Relaxed surfaces of Sr8As5Te (I-4)

Miller indices refer to the conventional cell with roughly a = 9.6 Å, c = 9.6 Å. A slab's termination, or an adsorbate's site, needn't be the most stable one. Unless it was free, the lattice is the bulk crystal's, which may come from another functional.

A (100) slab with As3Sr10Te3 beyond the crystal's formula (28 As, 50 Sr and 8 Te atoms), relaxed in r2SCAN+rVV10:
86
Lattice="9.4552 0 0 0 19.0343 0 0 0 31.0668" pbc="T T F"
Te 2.534 14.676 7.962
Te 2.474 4.853 8.143
Sr 1.319 11.839 8.186
Sr 8.945 5.77 9.084
Sr 8.995 15.558 9.122
Sr 3.325 17.592 9.125
Sr 3.248 7.727 9.171
As 6.226 16.746 9.739
As 6.197 7.158 9.756
Sr 5.384 13.831 9.873
Sr 6.369 10.109 10.043
Sr 5.289 4.226 10.104
As 8.459 12.565 10.087
Sr 6.501 0.682 10.233
As 3.355 10.837 10.213
As 8.258 3.262 10.717
As 3.568 1.169 10.775
Sr 1.884 3.981 11.29
Sr 1.989 13.584 11.414
Sr 0.604 10.129 11.614
Sr 0.655 0.693 11.69
As 1.213 7.098 11.718
As 1.156 16.611 11.66
Sr 7.708 6.443 12.438
Sr 7.653 16.09 12.501
Sr 4.164 7.61 12.629
Sr 4.127 17.256 12.555
As 4.821 14.202 12.903
As 4.722 4.699 13.126
Te 7.024 9.564 13.16
Te 7.072 0.041 13.33
Sr 4.104 1.771 13.832
Sr 7.63 3.184 13.821
Sr 4.133 11.273 13.801
Sr 7.624 12.691 13.771
As 1.148 11.914 14.192
As 1.132 2.34 14.451
Sr 1.774 5.385 14.692
Sr 1.703 14.984 14.67
Sr 0.575 8.86 15.031
Sr 0.529 18.428 15.171
As 8.28 6 15.505
As 8.25 15.549 15.516
As 3.553 8.276 15.562
As 3.522 17.761 15.551
Sr 5.257 14.882 15.895
Sr 5.303 5.416 16.036
Sr 6.502 8.891 16.375
Sr 6.43 18.326 16.397
As 5.859 11.936 16.616
As 5.876 2.362 16.875
Sr 2.902 11.092 17.246
Sr 8.832 12.504 17.234
Sr 2.896 1.585 17.296
Sr 8.861 3.002 17.265
Te 2.345 14.234 17.737
Te 2.296 4.712 17.906
As 9.449 9.577 17.94
As 0.094 0.073 18.163
Sr 8.892 6.665 18.438
Sr 8.855 16.054 18.512
Sr 2.98 7.833 18.629
Sr 2.925 17.22 18.566
As 5.94 7.177 19.349
Sr 5.382 13.583 19.377
As 5.883 16.699 19.407
Sr 5.332 4.147 19.453
Sr 6.716 0.691 19.653
Sr 6.612 10.295 19.777
As 3.531 11.013 20.35
As 8.295 13.107 20.292
Sr 1.773 13.593 20.834
As 8.082 3.438 20.853
As 3.732 1.711 20.98
Sr 1.642 4.167 21.024
Sr 0.562 10.05 20.963
Sr 0.657 0.444 21.194
As 1.47 7.117 21.311
As 1.498 16.564 21.328
Sr 7.975 6.548 21.896
Sr 8.053 15.718 21.942
Sr 4.268 17.752 21.945
Sr 4.217 8.506 21.983
Sr 6.046 2.436 22.881
Te 7.201 9.422 22.924
Te 7.262 18.634 23.105

A (100) slab with As3Sr8Te3 beyond the crystal's formula (28 As, 48 Sr and 8 Te atoms), relaxed in r2SCAN+rVV10:
84
Lattice="9.4552 0 0 0 19.0343 0 0 0 34.4343" pbc="T T F"
Te 3.482 10.809 9.856
Sr 2.536 4.981 10.128
Sr 0.523 10.124 10.742
Sr 2.458 13.71 10.761
Sr 0.123 0.403 10.871
As 1.168 7.307 11.328
As 1.047 16.574 11.387
As 0.476 3.33 11.468
Sr 7.796 6.414 11.77
Sr 4.056 7.983 11.831
Te 6.536 0.077 11.943
Sr 7.578 15.97 11.993
As 4.819 4.854 12.112
Sr 3.909 17.132 12.084
Te 7.017 9.592 12.231
As 4.92 14.331 12.463
Sr 3.935 1.975 13.091
Sr 4.1 11.34 13.137
Sr 7.348 3.157 13.186
As 1.052 11.962 13.349
Sr 7.472 12.627 13.471
As 0.848 2.064 13.604
Sr 1.588 5.285 13.755
Sr 0.589 8.868 14.224
Sr 1.643 14.816 14.172
Sr 0.559 18.14 14.387
As 8.196 5.95 14.736
As 3.553 8.401 14.819
As 8.186 15.539 14.916
As 3.501 17.82 14.952
Sr 5.169 5.544 15.299
Sr 6.519 8.903 15.516
Sr 6.455 18.466 15.46
Sr 5.218 14.97 15.595
As 5.711 2.432 15.81
As 5.829 11.92 16.064
Sr 2.828 1.612 16.53
Sr 8.682 2.977 16.522
Sr 2.887 11.142 16.613
Sr 8.781 12.49 16.771
Te 2.225 4.771 17.054
As 9.32 0 17.217
As 9.427 9.517 17.217
Te 2.225 14.263 17.381
Sr 8.781 6.545 17.663
Sr 2.887 7.892 17.821
Sr 8.682 16.057 17.912
Sr 2.828 17.422 17.904
As 5.829 7.114 18.37
As 5.711 16.602 18.624
Sr 5.218 4.065 18.839
Sr 6.519 10.131 18.918
Sr 6.455 0.568 18.974
Sr 5.169 13.49 19.135
As 3.501 1.214 19.482
As 8.186 3.496 19.518
As 3.553 10.634 19.615
As 8.196 13.084 19.698
Sr 0.559 0.894 20.047
Sr 0.589 10.166 20.21
Sr 1.643 4.218 20.262
Sr 1.588 13.749 20.679
As 0.848 16.97 20.831
Sr 7.472 6.407 20.963
As 1.052 7.072 21.085
Sr 7.348 15.877 21.249
Sr 4.1 7.694 21.298
Sr 3.935 17.06 21.343
As 4.92 4.704 21.972
Te 7.017 9.442 22.203
As 4.819 14.181 22.323
Sr 3.909 1.902 22.35
Sr 7.578 3.064 22.441
Te 6.536 18.957 22.492
Sr 4.056 11.051 22.603
Sr 7.796 12.62 22.665
As 1.047 2.46 23.047
As 0.476 15.704 22.966
As 1.168 11.727 23.106
Sr 0.123 18.631 23.563
Sr 2.458 5.324 23.673
Sr 0.523 8.911 23.692
Sr 2.536 14.053 24.306
Te 3.482 8.225 24.578

A (100) slab with As4Sr8Te2 beyond the crystal's formula (14 As, 24 Sr and 4 Te atoms), relaxed in r2SCAN+rVV10:
42
Lattice="9.4552 0 0 0 9.5171 0 0 0 29.6757" pbc="T T F"
Te 2.469 5.012 7.485
Sr 8.918 5.874 8.387
Sr 3.231 7.964 8.426
As 6.159 7.223 9.081
Sr 5.237 4.29 9.341
Sr 6.446 0.677 9.499
As 3.526 1.205 10.043
As 8.202 3.305 9.985
Sr 1.838 4.005 10.566
Sr 0.605 0.689 10.923
As 1.142 7.13 11.025
Sr 7.646 6.434 11.749
Sr 4.12 7.759 11.868
As 4.671 4.753 12.383
Te 7.058 9.509 12.591
Sr 4.096 1.782 13.115
Sr 7.59 3.147 13.121
As 1.108 2.346 13.667
Sr 1.744 5.405 13.939
Sr 0.521 8.84 14.341
As 8.253 5.977 14.807
As 3.525 8.298 14.869
Sr 5.249 5.436 15.334
Sr 6.472 8.871 15.737
As 5.835 2.413 16.008
Sr 2.862 1.612 16.555
Sr 8.824 2.977 16.56
Te 2.33 4.766 17.085
As 9.398 0.005 17.293
Sr 8.847 6.517 17.808
Sr 2.918 7.842 17.927
As 5.87 7.146 18.651
Sr 5.332 4.07 18.752
Sr 6.565 0.753 19.11
As 8.254 3.553 19.633
As 3.475 1.454 19.691
Sr 1.719 4.081 20.177
Sr 0.509 0.469 20.335
As 1.431 7.053 20.595
Sr 7.959 6.312 21.25
Sr 4.191 8.402 21.288
Te 7.197 9.263 22.191

A (100) slab with AsSr4Te3 beyond the crystal's formula (26 As, 44 Sr and 8 Te atoms), relaxed in r2SCAN+rVV10:
78
Lattice="9.4552 0 0 0 19.0343 0 0 0 34.4343" pbc="T T F"
Te 2.185 16.421 9.199
Sr 2.34 13.598 10.829
Sr 2.282 4.037 10.98
As 1.16 6.76 11.406
As 0.989 16.239 11.531
Sr 7.497 16.06 11.832
Sr 7.686 6.535 11.855
Sr 4.003 7.557 11.938
Sr 3.937 17.124 11.858
Te 6.778 0.091 12.177
As 5.037 4.66 12.243
Te 6.796 9.593 12.158
As 4.97 14.202 12.322
Sr 7.663 12.628 13.233
Sr 7.65 3.101 13.269
Sr 4.248 1.792 13.408
Sr 4.253 11.308 13.388
As 1.253 11.992 13.525
As 1.247 2.495 13.578
Sr 0.598 9.011 13.89
Sr 0.56 18.538 13.997
Sr 1.643 5.502 14.194
Sr 1.737 14.945 14.178
As 8.192 6.019 14.842
As 3.511 8.315 14.843
As 8.257 15.573 14.752
As 3.49 17.839 14.822
Sr 5.252 5.41 15.405
Sr 5.308 14.925 15.425
Sr 6.551 8.832 15.53
Sr 6.525 18.359 15.527
As 5.872 2.381 16.042
As 5.884 11.891 16.016
Sr 2.837 1.62 16.602
Sr 2.852 11.12 16.575
Sr 8.836 12.467 16.631
Sr 8.827 2.977 16.678
As 9.432 0 17.217
Te 2.353 4.769 17.219
As 0.01 9.517 17.217
Te 2.353 14.265 17.215
Sr 8.836 6.568 17.803
Sr 8.827 16.058 17.757
Sr 2.837 17.414 17.832
Sr 2.852 7.914 17.859
As 5.884 7.143 18.419
As 5.872 16.653 18.392
Sr 6.525 0.675 18.908
Sr 6.551 10.202 18.904
Sr 5.308 4.109 19.01
Sr 5.252 13.624 19.029
As 3.49 1.195 19.612
As 3.511 10.719 19.592
As 8.192 13.015 19.593
As 8.257 3.461 19.683
Sr 1.643 13.532 20.241
Sr 1.737 4.089 20.256
Sr 0.56 0.496 20.437
Sr 0.598 10.023 20.545
As 1.253 7.042 20.909
As 1.247 16.539 20.856
Sr 4.253 7.726 21.046
Sr 4.248 17.242 21.026
Sr 7.663 6.406 21.201
Sr 7.65 15.933 21.166
As 4.97 4.833 22.112
As 5.037 14.374 22.191
Te 6.796 9.442 22.276
Te 6.778 18.944 22.257
Sr 4.003 11.477 22.496
Sr 3.937 1.91 22.576
Sr 7.497 2.974 22.602
Sr 7.686 12.5 22.58
As 0.989 2.795 22.903
As 1.16 12.275 23.028
Sr 2.282 14.997 23.455
Sr 2.34 5.437 23.605
Te 2.185 2.613 25.236

A (100) slab with As4Sr10Te2 beyond the crystal's formula (9 As, 18 Sr and 3 Te atoms), relaxed in r2SCAN+rVV10:
30
Lattice="9.4552 0 0 0 9.5171 0 0 0 26.3083" pbc="T T F"
Te 2.505 5.097 8.168
Sr 1.188 2.241 8.297
Sr 9.008 6.36 9.163
Sr 3.248 8.031 9.2
As 6.135 7.219 9.929
Sr 6.583 0.641 9.981
Sr 5.403 4.309 10.056
As 3.532 1.45 10.427
As 8.48 3.313 10.44
Sr 1.963 4.194 11.445
Sr 0.694 0.663 11.531
As 1.263 7.172 11.972
Sr 7.735 6.438 12.597
Sr 4.247 7.66 12.703
Te 7.11 0 13.154
As 4.915 4.759 13.154
Sr 4.247 1.857 13.605
Sr 7.735 3.079 13.711
As 1.263 2.345 14.336
Sr 0.694 8.854 14.777
Sr 1.963 5.324 14.863
As 8.48 6.204 15.868
As 3.532 8.067 15.881
Sr 5.403 5.208 16.253
Sr 6.583 8.876 16.328
As 6.135 2.298 16.379
Sr 3.248 1.487 17.109
Sr 9.008 3.158 17.145
Sr 1.188 7.276 18.012
Te 2.505 4.42 18.14

A (100) slab with AsSr8Te3 beyond the crystal's formula (26 As, 48 Sr and 8 Te atoms), relaxed in r2SCAN+rVV10:
82
Lattice="9.4552 0 0 0 19.0343 0 0 0 29.6757" pbc="T T F"
Te 2.458 4.839 7.46
Te 2.395 14.495 7.479
Sr 3.337 17.479 8.331
Sr 8.91 5.716 8.363
Sr 3.211 7.771 8.401
Sr 9.041 15.738 8.388
As 6.153 7.085 9.046
As 6.227 16.676 9.018
Sr 5.173 13.812 9.159
Sr 5.241 4.19 9.383
Sr 6.346 9.959 9.361
Sr 6.457 0.632 9.525
As 3.521 10.688 9.895
As 3.514 1.077 10.027
As 8.211 3.202 9.997
Sr 1.836 3.936 10.571
Sr 2.024 13.487 10.656
Sr 0.728 10 10.902
Sr 0.602 0.638 10.966
As 1.172 7.019 11
As 1.058 16.539 11.021
Sr 7.666 6.43 11.745
Sr 7.553 16.058 11.842
Sr 4.036 17.238 11.839
Sr 4.127 7.642 11.871
As 4.807 14.215 12.219
As 4.699 4.69 12.408
Te 7.1 9.588 12.457
Te 7.007 0.029 12.636
Sr 4.081 1.762 13.031
Sr 4.097 11.246 13.044
Sr 7.613 3.166 13.118
Sr 7.525 12.693 13.33
As 1.078 11.914 13.433
As 1.107 2.325 13.693
Sr 1.616 14.953 13.937
Sr 1.752 5.384 13.979
Sr 0.538 8.865 14.367
Sr 0.44 18.387 14.444
As 8.258 5.993 14.826
As 3.531 8.283 14.85
As 3.451 17.76 14.817
As 8.179 15.55 14.859
Sr 5.167 14.923 15.232
Sr 5.266 5.41 15.309
Sr 6.479 8.892 15.697
Sr 6.343 18.357 15.739
As 5.834 11.951 15.982
As 5.806 2.362 16.242
Sr 2.798 1.583 16.345
Sr 8.824 3.029 16.631
Sr 2.886 11.109 16.557
Sr 8.808 12.514 16.645
Te 2.279 14.247 17.039
Te 2.372 4.687 17.219
As 9.426 9.586 17.268
As 0.079 0.061 17.456
Sr 8.854 6.634 17.804
Sr 8.764 16.072 17.837
Sr 2.825 17.252 17.834
Sr 2.939 7.846 17.93
As 5.899 7.257 18.675
Sr 5.33 13.638 18.71
As 5.786 16.771 18.655
Sr 5.456 4.276 18.774
Sr 6.752 0.789 19.019
Sr 6.564 10.339 19.105
As 8.242 13.199 19.649
As 3.483 11.074 19.679
As 8.249 3.588 19.781
Sr 1.729 13.644 20.151
Sr 1.618 4.317 20.315
Sr 0.513 10.086 20.292
Sr 0.445 0.464 20.517
As 1.425 7.191 20.63
As 1.499 16.634 20.657
Sr 7.938 6.505 21.275
Sr 4.182 8.56 21.313
Sr 8.064 15.831 21.345
Sr 4.313 17.572 21.287
Te 7.186 9.437 22.216
Te 7.123 18.815 22.197

A (100) slab with As2Sr8Te2 beyond the crystal's formula (22 As, 40 Sr and 6 Te atoms), relaxed in r2SCAN+rVV10:
68
Lattice="9.4552 0 0 0 19.0343 0 0 0 28.1645" pbc="T T F"
Sr 7.116 18.183 7.942
As 5.896 1.791 8.287
Sr 2.986 1.786 8.688
Sr 8.719 2.64 8.705
Te 2.003 4.824 8.948
As 0.487 18.795 8.954
Te 2.66 14.446 9.119
Sr 1.204 11.683 9.306
Sr 3.034 7.799 10.047
Sr 9.22 15.812 10.14
Sr 3.178 17.453 10.105
Sr 8.804 6.326 10.176
As 6.265 16.739 10.635
As 5.919 7.148 10.713
Sr 5.297 4.171 10.897
Sr 6.422 10.08 10.862
Sr 5.464 13.828 10.979
Sr 6.328 0.751 11.131
As 8.471 12.704 11.322
As 3.422 10.803 11.394
As 8.242 3.434 11.644
As 3.421 1.222 11.754
Sr 0.479 0.522 12.008
Sr 1.785 4.014 12.386
Sr 1.964 13.602 12.42
Sr 0.631 10.088 12.624
As 1.109 7.075 12.682
As 1.215 16.597 12.901
Sr 7.569 6.378 13.465
Sr 4.07 7.627 13.458
Sr 7.681 15.98 13.522
Sr 4.153 17.285 13.618
Te 7.035 9.527 13.978
As 4.706 4.759 14.082
As 4.906 14.276 14.082
Te 7.035 19.024 14.187
Sr 4.153 11.266 14.546
Sr 7.681 12.571 14.643
Sr 4.07 1.891 14.706
Sr 7.569 3.139 14.699
As 1.215 11.954 15.263
As 1.109 2.442 15.483
Sr 0.631 18.464 15.54
Sr 1.964 14.95 15.745
Sr 1.785 5.503 15.778
Sr 0.479 8.995 16.157
As 3.421 8.295 16.411
As 8.242 6.083 16.521
As 8.471 15.848 16.843
As 3.422 17.749 16.771
Sr 6.328 8.767 17.033
Sr 5.464 14.724 17.186
Sr 5.297 5.346 17.267
Sr 6.422 18.472 17.302
As 5.919 2.369 17.451
As 6.265 11.812 17.529
Sr 8.804 3.191 17.988
Sr 9.22 12.74 18.024
Sr 3.034 1.719 18.117
Sr 3.178 11.099 18.059
Sr 1.204 16.868 18.859
Te 2.66 14.105 19.045
Te 2.003 4.693 19.217
As 0.487 9.757 19.21
Sr 8.719 6.877 19.46
Sr 2.986 7.731 19.476
As 5.896 7.726 19.877
Sr 7.116 10.369 20.222

A (100) slab with Te2 beyond the crystal's formula (30 As, 48 Sr and 8 Te atoms), relaxed in r2SCAN+rVV10:
86
Lattice="9.4552 0 0 0 19.0343 0 0 0 29.6757" pbc="T T F"
Te 2.48 4.972 7.468
Te 2.8 14.662 7.539
Sr 9.02 14.752 7.824
Sr 8.926 5.849 8.381
Sr 3.251 7.923 8.438
Sr 2.572 17.731 8.383
As 6.721 16.639 8.787
As 6.172 7.17 9.058
As 8.99 17.548 9.111
Sr 5.254 4.263 9.369
Sr 5.365 13.719 9.379
Sr 6.531 0.646 9.455
Sr 6.49 10.108 9.481
As 8.298 12.703 9.931
As 8.198 3.34 10.047
As 3.585 10.741 9.997
As 3.544 1.122 10.056
Sr 1.86 4.036 10.555
Sr 1.92 13.525 10.565
Sr 0.676 10.187 10.917
Sr 0.528 0.827 11.032
As 1.164 7.119 11.008
As 1.043 16.701 11.081
Sr 7.666 6.403 11.738
Sr 7.623 15.897 11.73
Sr 4.133 7.741 11.882
Sr 4.053 17.36 11.853
As 4.652 14.36 12.281
As 4.655 4.741 12.393
Te 7.076 9.484 12.576
Te 7.006 18.99 12.563
Sr 4.068 1.797 13.124
Sr 4.12 11.323 13.072
Sr 7.62 12.62 13.096
Sr 7.558 3.143 13.179
As 1.13 11.882 13.644
As 1.085 2.344 13.764
Sr 1.734 5.401 13.952
Sr 1.679 14.908 13.999
Sr 0.52 8.84 14.34
Sr 0.475 18.372 14.423
As 8.247 5.974 14.81
As 8.2 15.497 14.823
As 3.519 8.302 14.865
As 3.472 17.813 14.853
Sr 5.247 5.436 15.335
Sr 5.202 14.938 15.253
Sr 6.462 8.874 15.723
Sr 6.406 18.402 15.677
As 5.813 11.932 15.911
As 5.858 2.394 16.032
Sr 2.831 11.132 16.497
Sr 2.893 1.656 16.579
Sr 8.848 2.953 16.604
Sr 8.796 12.479 16.552
Te 2.348 4.791 17.099
Te 2.278 14.32 17.113
As 9.382 9.534 17.283
As 9.379 18.95 17.395
Sr 8.861 6.534 17.794
Sr 8.78 15.95 17.823
Sr 2.939 7.873 17.938
Sr 2.895 17.413 17.945
Sr 5.255 13.449 18.644
As 5.771 16.609 18.595
As 5.891 7.157 18.668
Sr 5.404 4.089 18.759
Sr 6.648 0.751 19.11
Sr 6.587 10.239 19.121
As 3.47 10.936 19.629
As 8.272 13.153 19.619
As 3.57 1.573 19.744
As 8.313 3.535 19.679
Sr 1.762 4.168 20.195
Sr 1.803 13.63 20.22
Sr 0.637 0.556 20.297
Sr 0.526 10.013 20.307
As 1.444 7.106 20.618
As 4.262 15.762 20.565
As 1.993 16.671 20.889
Sr 7.978 6.353 21.238
Sr 4.199 8.427 21.295
Sr 7.3 15.579 21.293
Sr 4.293 18.558 21.851
Te 7.528 18.648 22.137
Te 7.208 9.304 22.208

A (100) slab with AsSr6Te3 beyond the crystal's formula (26 As, 46 Sr and 8 Te atoms), relaxed in r2SCAN+rVV10:
80
Lattice="9.4552 0 0 0 19.0343 0 0 0 31.0668" pbc="T T F"
Te 2.415 5.047 8.121
Sr 1.509 12.658 8.483
Te 3.137 15.347 8.946
Sr 8.88 5.895 9.051
Sr 3.216 7.924 9.157
As 6.143 7.228 9.801
Sr 6.354 0.935 9.945
Sr 5.173 4.364 10.084
Sr 5.457 13.528 10.092
Sr 6.526 10.11 10.151
As 3.475 10.99 10.314
As 8.544 12.67 10.457
As 8.163 3.307 10.604
As 3.568 1.365 10.74
Sr 1.788 4.02 11.221
Sr 0.669 0.628 11.545
As 1.189 7.184 11.711
Sr 0.754 10.272 11.699
Sr 1.967 13.86 11.707
Sr 3.966 17.248 12.133
Sr 7.706 6.459 12.455
As 1.094 16.71 12.468
Sr 4.163 7.662 12.622
Sr 7.759 15.838 12.583
Te 6.982 18.908 12.852
As 4.978 14.296 12.962
As 4.674 4.723 13.119
Te 7.079 9.553 13.262
Sr 4.06 1.743 13.748
Sr 7.562 3.092 13.729
Sr 4.204 11.338 13.882
Sr 7.727 12.636 13.852
As 1.07 2.331 14.338
As 1.25 11.967 14.429
Sr 1.765 5.388 14.634
Sr 1.778 15.01 15.034
Sr 0.588 8.867 15.055
Sr 0.58 18.394 15.094
As 3.57 17.784 15.441
As 8.291 5.97 15.499
As 3.563 8.306 15.568
As 8.298 15.526 15.626
Sr 5.315 5.409 16.012
Sr 5.307 14.916 15.973
Sr 6.506 18.3 16.032
Sr 6.493 8.887 16.433
As 5.977 2.309 16.638
As 5.798 11.945 16.728
Sr 2.999 1.639 17.215
Sr 8.932 2.937 17.185
Sr 2.835 11.184 17.338
Sr 8.787 12.533 17.319
Te 2.351 4.723 17.805
As 9.401 9.552 17.948
As 0.25 19.014 18.105
Te 2.255 14.402 18.215
Sr 8.89 6.614 18.445
Sr 3.031 17.472 18.484
Sr 2.978 7.817 18.612
As 5.822 16.6 18.599
Sr 8.694 16.062 18.934
Sr 6.695 0.415 19.36
Sr 5.481 4.004 19.368
As 5.917 7.092 19.356
Sr 5.397 13.648 19.522
Sr 6.515 10.256 19.846
As 8.296 12.911 20.327
As 3.435 10.969 20.463
As 3.817 1.605 20.61
As 8.203 3.286 20.753
Sr 1.798 4.166 20.916
Sr 0.729 0.748 20.975
Sr 0.445 9.912 20.983
Sr 1.626 13.341 21.122
As 1.415 7.047 21.266
Sr 7.944 6.351 21.91
Sr 4.153 8.381 22.016
Te 7.865 17.963 22.121
Sr 6.237 1.618 22.583
Te 7.143 9.228 22.946

A (100) slab with Sr6Te2 beyond the crystal's formula (20 As, 38 Sr and 6 Te atoms), relaxed in r2SCAN+rVV10:
64
Lattice="9.4552 0 0 0 19.0343 0 0 0 26.3083" pbc="T T F"
Sr 2.976 1.835 7.781
Sr 8.834 2.823 7.794
Te 2.061 4.911 8.011
Te 2.444 14.524 8.148
As 0.465 0.093 8.216
Sr 1.069 11.736 8.393
Sr 8.975 16.143 8.959
Sr 3.084 7.936 9.198
Sr 8.852 6.526 9.277
Sr 3.1 17.431 9.255
As 5.952 7.209 9.876
As 6.059 16.682 9.89
Sr 6.635 0.536 9.954
Sr 6.457 10.155 10.051
Sr 5.356 13.794 10.054
Sr 5.363 4.253 10.184
As 3.419 10.89 10.452
As 8.407 12.773 10.486
As 3.733 1.396 10.617
As 8.303 3.528 10.663
Sr 0.717 0.721 11.225
Sr 1.86 4.157 11.41
Sr 1.882 13.726 11.428
Sr 0.63 10.187 11.716
As 1.192 7.147 11.92
As 1.227 16.716 11.906
Sr 7.693 15.925 12.488
Sr 7.649 6.419 12.6
Sr 4.182 7.679 12.639
Sr 4.217 17.197 12.678
Te 7.094 0 13.136
As 4.744 4.759 13.154
Te 7.094 9.518 13.173
As 4.84 14.276 13.154
Sr 4.217 11.354 13.63
Sr 4.182 1.838 13.669
Sr 7.649 3.098 13.708
Sr 7.693 12.627 13.82
As 1.192 2.37 14.388
As 1.227 11.836 14.402
Sr 0.63 18.364 14.592
Sr 1.86 5.36 14.899
Sr 1.882 14.825 14.881
Sr 0.717 8.796 15.083
As 8.303 5.989 15.645
As 3.733 8.121 15.692
As 8.407 15.778 15.822
As 3.419 17.661 15.857
Sr 5.363 5.264 16.124
Sr 5.356 14.757 16.254
Sr 6.457 18.396 16.257
As 5.952 2.308 16.433
Sr 6.635 8.982 16.354
As 6.059 11.87 16.418
Sr 8.852 2.991 17.032
Sr 3.084 1.581 17.11
Sr 3.1 11.121 17.054
Sr 8.975 12.409 17.349
Sr 1.069 16.816 17.916
As 0.465 9.424 18.093
Te 2.444 14.027 18.16
Te 2.061 4.606 18.297
Sr 8.834 6.694 18.514
Sr 2.976 7.682 18.528
